Relaxed crystal structures

Sr(VO)2(AsO4)2 (P212121), relaxed in r2SCAN+U:
{"group": "P2_12_12_1", "cell": {"a": 4.909, "b": 12.552, "c": 12.735}, "sites": [["Sr", "4a", 0.2424, 0.0056, 0.2674], ["V", "4a", 0.004, 0.8473, 0.0066], ["V", "4a", 0.2241, 0.2427, 0.0971], ["As", "4a", 0.0447, 0.4675, 0.9983], ["As", "4a", 0.2371, 0.2619, 0.7193], ["O", "4a", 0.0197, 0.1868, 0.223], ["O", "4a", 0.0216, 0.2018, 0.8029], ["O", "4a", 0.0186, 0.7132, 0.4892], ["O", "4a", 0.095, 0.3943, 0.1096], ["O", "4a", 0.0912, 0.8988, 0.6042], ["O", "4a", 0.1032, 0.3653, 0.6506], ["O", "4a", 0.1712, 0.8463, 0.1465], ["O", "4a", 0.1701, 0.4802, 0.4475], ["O", "4a", 0.1777, 0.0583, 0.4554], ["O", "4a", 0.2405, 0.7311, 0.968]]}

VAs2O5 (C2/c), relaxed in r2SCAN+U:
{"group": "C2/c", "cell": {"a": 18.484, "b": 4.611, "c": 5.441, "beta": 98.12}, "sites": [["V", "4e", 0, 0.367, 0.25], ["As", "8f", 0.1561, 0.3074, 0.6237], ["O", "4e", 0, 0.0221, 0.25], ["O", "8f", 0.0702, 0.4938, 0.5387], ["O", "8f", 0.1955, 0.4381, 0.3599]]}

V3As2O9 (P4bm), relaxed in r2SCAN+U:
{"group": "P4bm", "cell": {"a": 9.071, "c": 4.334}, "sites": [["V", "2a", 0, 0, 0.342], ["V", "4c", 0.3855, 0.8855, 0.5824], ["As", "4c", 0.2011, 0.7011, 0.2222], ["O", "2a", 0, 0, -0.0267], ["O", "4c", 0.0961, 0.5961, 0.496], ["O", "4c", 0.3794, 0.8794, 0.9541], ["O", "8d", 0.179, 0.8747, 0.4267]]}

SrV2As2O8 (P4bm), relaxed in r2SCAN+U:
{"group": "P4bm", "cell": {"a": 9.401, "c": 4.003}, "sites": [["Sr", "2a", 0, 0, 0.83], ["V", "4c", 0.3879, 0.8879, 0.6069], ["As", "4c", 0.2046, 0.7046, 0.2787], ["O", "4c", 0.0955, 0.5955, 0.5412], ["O", "4c", 0.3845, 0.8845, 1.0143], ["O", "8d", 0.1824, 0.8733, 0.4849]]}

SrV5As4O17 (P4), relaxed in r2SCAN+U:
{"group": "P4", "cell": {"a": 9.109, "c": 4.581}, "sites": [["Sr", "1a", 0, 0, 0.7116], ["V", "1b", 0.5, 0.5, 0.5565], ["O", "1b", 0.5, 0.5, 0.9039], ["V", "4d", 0.3878, 0.8846, 0.6055], ["As", "4d", 0.2091, 0.697, 0.2647], ["O", "4d", 0.0975, 0.5973, 0.5235], ["O", "4d", 0.3695, 0.8792, 0.9548], ["O", "4d", 0.1907, 0.8717, 0.4394], ["O", "4d", 0.3203, 0.3846, 0.4515]]}

SrV11As8O35 (P4), relaxed in r2SCAN+U:
{"group": "P4", "cell": {"a": 12.753, "c": 4.58}, "sites": [["Sr", "1a", 0, 0, 0.7222], ["V", "1b", 0.5, 0.5, 0.5422], ["V", "2c", 0, 0.5, 0.5484], ["V", "4d", 0.1356, 0.7476, 0.604], ["V", "4d", 0.6354, 0.2511, 0.6151], ["As", "4d", 0.9508, 0.7454, 0.2613], ["As", "4d", 0.4528, 0.2499, 0.2578], ["O", "1b", 0.5, 0.5, 0.8893], ["O", "2c", 0, 0.5, 0.8958], ["O", "4d", 0.8469, 0.7491, 0.529], ["O", "4d", 0.1223, 0.7534, 0.9534], ["O", "4d", 0.0312, 0.8416, 0.4371], ["O", "4d", 0.3528, 0.0314, 0.4416], ["O", "4d", 0.3485, 0.2508, 0.5235], ["O", "4d", 0.6252, 0.2519, 0.9647], ["O", "4d", 0.5308, 0.3489, 0.4434], ["O", "4d", 0.8479, 0.5314, 0.448]]}

SrV11As8O35 (P4), relaxed in r2SCAN+U:
{"group": "P4", "cell": {"a": 12.71, "c": 4.682}, "sites": [["Sr", "1a", 0, 0, 0.1179], ["V", "1b", 0.5, 0.5, 0.5463], ["V", "2c", 0, 0.5, 0.5566], ["V", "4d", 0.1331, 0.7521, 0.5946], ["V", "4d", 0.6356, 0.2514, 0.6209], ["As", "4d", 0.9487, 0.7375, 0.2555], ["As", "4d", 0.4521, 0.2489, 0.2689], ["O", "1b", 0.5, 0.5, 0.8853], ["O", "2c", 0, 0.5, 0.8962], ["O", "4d", 0.8477, 0.7476, 0.5248], ["O", "4d", 0.1166, 0.7618, 0.9342], ["O", "4d", 0.0283, 0.8402, 0.4057], ["O", "4d", 0.3545, 0.0332, 0.4411], ["O", "4d", 0.3477, 0.2488, 0.5298], ["O", "4d", 0.6245, 0.2525, 0.9624], ["O", "4d", 0.5309, 0.3487, 0.447], ["O", "4d", 0.8483, 0.5326, 0.4529]]}

SrV11As8O35 (P4), relaxed in r2SCAN+U:
{"group": "P4", "cell": {"a": 9.007, "c": 9.437}, "sites": [["Sr", "1a", 0, 0, 0.3251], ["V", "1b", 0.5, 0.5, 0.2901], ["V", "1a", 0, 0, 0.779], ["V", "1b", 0.5, 0.5, 0.7542], ["V", "4d", 0.3884, 0.8839, 0.3064], ["V", "4d", 0.3845, 0.8843, 0.8007], ["As", "4d", 0.2123, 0.6944, 0.1333], ["As", "4d", 0.1984, 0.701, 0.6287], ["O", "1b", 0.5, 0.5, 0.4601], ["O", "1a", 0, 0, 0.9459], ["O", "1b", 0.5, 0.5, 0.9215], ["O", "4d", 0.0986, 0.5991, 0.2647], ["O", "4d", 0.3609, 0.8795, 0.4757], ["O", "4d", 0.1989, 0.872, 0.2139], ["O", "4d", 0.3217, 0.3889, 0.2286], ["O", "4d", 0.0978, 0.5979, 0.7606], ["O", "4d", 0.3743, 0.8671, 0.9687], ["O", "4d", 0.1791, 0.881, 0.7169], ["O", "4d", 0.3157, 0.3781, 0.712]]}
